Relaxed structures: Fm-3m HfO2(111) on P-31m InSiTe3(0001)

4 cells of HfO2(111) on 1 of InSiTe3(0001), with [1-10] along [11-20]; the film is strained by −0.6% and −0.6% in the plane and +0.9% along its normal. The learned potential PET-MAD placed the film on the substrate, for up to three pairs of terminations. DFT then relaxed up to 6 Å on each side of the interface, with the rest of the substrate held and the rest of the film rigid, and the same atoms of each slab alone.

The interface (28 Hf, 8 In, 56 O, 8 Si and 24 Te atoms), relaxed in r2SCAN+rVV10:
124
Lattice="7.0799 0 0 -3.54 6.1314 0 0 0 61.44" pbc="T T F"
Te 1.199 2.07 6.973
Te 4.736 4.049 6.97
Te 1.137 6.126 6.972
Si 3.537 6.126 7.711
In 3.541 2.046 8.862
In 0.002 4.087 8.861
Si 0 0 10.011
Te 2.398 0 10.751
Te -1.199 2.077 10.751
Te 2.341 4.055 10.751
Te 4.682 0 14.161
Te 1.199 2.077 14.161
Te -2.341 4.055 14.161
Si 0 0 14.904
In 3.54 2.044 16.059
In 0 4.088 16.059
Si 0 0 17.215
Te 2.398 0 17.957
Te -1.199 2.077 17.957
Te 2.341 4.055 17.957
Te 4.682 0 21.368
Te 1.199 2.077 21.368
Te -2.341 4.055 21.368
Si 0 0 22.11
In 3.54 2.044 23.265
In 0 4.088 23.265
Si 0 0 24.421
Te 2.398 0 25.163
Te -1.199 2.077 25.163
Te 2.341 4.055 25.163
Te 4.673 0.013 28.492
Te 1.207 2.087 28.489
Te 4.738 4.051 28.49
Si 0 0.007 29.202
In 3.541 2.054 30.393
In 0.001 4.092 30.385
Si 0.001 0.008 31.505
Te -1.177 2.077 32.278
Te 2.343 4.08 32.27
Te -1.155 6.127 32.266
O 6.987 0.04 35.311
O 3.463 0.087 35.393
O 1.7 3.084 35.378
O 5.163 3.122 35.377
Hf -0.084 2.086 36.163
Hf 3.444 2.098 36.151
Hf -1.884 5.156 36.16
Hf 1.679 5.174 36.164
O 1.631 1.05 36.913
O 5.264 1.061 36.91
O -0.096 4.129 36.86
O 3.434 4.181 36.923
O -0.094 2.124 38.323
O 3.445 2.088 38.272
O -1.839 5.146 38.311
O 1.64 5.155 38.314
Hf -0.097 4.14 39.048
Hf 1.677 1.073 39.057
Hf 5.211 1.076 39.056
Hf 3.442 4.136 39.06
O 6.984 0.047 39.776
O 3.442 0.071 39.807
O 1.695 3.11 39.8
O 5.193 3.11 39.802
O 1.673 1.074 41.265
O 5.213 1.074 41.265
O -0.097 4.139 41.265
O 3.443 4.139 41.265
Hf 3.443 0.052 42.006
Hf 6.983 0.052 42.006
Hf 1.673 3.117 42.006
Hf 5.213 3.117 42.006
O -0.097 2.095 42.745
O 3.443 2.095 42.745
O -1.867 5.161 42.745
O 1.673 5.161 42.745
O 3.443 0.052 44.201
O 6.983 0.052 44.201
O 1.673 3.117 44.201
O 5.213 3.117 44.201
Hf -0.097 2.095 44.941
Hf 3.443 2.095 44.941
Hf -1.867 5.161 44.941
Hf 1.673 5.161 44.941
O 1.673 1.074 45.681
O 5.213 1.074 45.681
O -0.097 4.139 45.681
O 3.443 4.139 45.681
O -0.097 2.095 47.136
O 3.443 2.095 47.136
O -1.867 5.161 47.136
O 1.673 5.161 47.136
Hf 1.673 1.074 47.876
Hf 5.213 1.074 47.876
Hf -0.097 4.139 47.876
Hf 3.443 4.139 47.876
O 3.443 0.052 48.616
O 6.983 0.052 48.616
O 1.673 3.117 48.616
O 5.213 3.117 48.616
O 1.673 1.072 50.082
O 5.213 1.072 50.082
O -0.097 4.138 50.082
O 3.443 4.138 50.082
Hf 3.438 0.05 50.821
Hf 6.978 0.05 50.821
Hf 1.668 3.115 50.821
Hf 5.208 3.115 50.821
O -0.097 2.094 51.573
O 3.443 2.094 51.573
O -1.867 5.16 51.573
O 1.673 5.16 51.573
O 3.444 0.05 52.976
O 6.984 0.05 52.976
O 1.674 3.115 52.976
O 5.214 3.115 52.976
Hf -0.1 2.09 53.719
Hf 3.44 2.09 53.719
Hf -1.869 5.156 53.719
Hf 1.67 5.156 53.719
O 1.675 1.073 54.529
O 5.215 1.073 54.529
O -0.095 4.139 54.529
O 3.445 4.139 54.529

The strained slab of Fm-3m HfO2(111) alone (28 Hf and 56 O atoms), relaxed in r2SCAN+rVV10:
84
Lattice="7.0799 0 0 -3.54 6.1314 0 0 0 33.6" pbc="T T F"
O 3.443 0.055 7.214
O 6.982 0.055 7.214
O 1.673 3.12 7.214
O 5.212 3.12 7.214
Hf -0.098 2.099 8.017
Hf 3.442 2.099 8.017
Hf -1.868 5.164 8.017
Hf 1.672 5.164 8.017
O 1.672 1.077 8.76
O 5.212 1.077 8.76
O -0.098 4.142 8.76
O 3.442 4.142 8.76
O -0.098 2.099 10.164
O 3.442 2.099 10.164
O -1.868 5.165 10.164
O 1.672 5.165 10.164
Hf 1.671 1.077 10.913
Hf 5.211 1.077 10.913
Hf -0.099 4.143 10.913
Hf 3.441 4.143 10.913
O 3.442 0.056 11.656
O 6.981 0.056 11.656
O 1.672 3.121 11.656
O 5.212 3.121 11.656
O 1.671 1.078 13.124
O 5.211 1.078 13.124
O -0.099 4.144 13.124
O 3.441 4.144 13.124
Hf 3.441 0.056 13.864
Hf 6.981 0.056 13.864
Hf 1.671 3.122 13.864
Hf 5.211 3.122 13.864
O -0.099 2.1 14.604
O 3.441 2.1 14.604
O -1.869 5.166 14.604
O 1.671 5.166 14.604
O 3.441 0.056 16.059
O 6.981 0.056 16.059
O 1.671 3.122 16.059
O 5.211 3.122 16.059
Hf -0.099 2.1 16.799
Hf 3.441 2.1 16.799
Hf -1.869 5.166 16.799
Hf 1.671 5.166 16.799
O 1.671 1.078 17.539
O 5.211 1.078 17.539
O -0.099 4.144 17.539
O 3.441 4.144 17.539
O -0.099 2.1 18.994
O 3.441 2.1 18.994
O -1.869 5.166 18.994
O 1.671 5.166 18.994
Hf 1.671 1.078 19.735
Hf 5.211 1.078 19.735
Hf -0.099 4.144 19.735
Hf 3.441 4.144 19.735
O 3.441 0.056 20.474
O 6.981 0.056 20.474
O 1.671 3.122 20.474
O 5.211 3.122 20.474
O 1.671 1.077 21.941
O 5.211 1.077 21.941
O -0.099 4.143 21.941
O 3.441 4.143 21.941
Hf 3.435 0.054 22.68
Hf 6.975 0.054 22.68
Hf 1.665 3.12 22.68
Hf 5.205 3.12 22.68
O -0.099 2.099 23.432
O 3.441 2.099 23.432
O -1.869 5.165 23.432
O 1.671 5.165 23.432
O 3.442 0.054 24.834
O 6.982 0.054 24.834
O 1.672 3.12 24.834
O 5.212 3.12 24.834
Hf -0.102 2.095 25.577
Hf 3.438 2.095 25.577
Hf -1.872 5.16 25.577
Hf 1.668 5.16 25.577
O 1.673 1.078 26.387
O 5.213 1.078 26.387
O -0.097 4.143 26.387
O 3.443 4.143 26.387
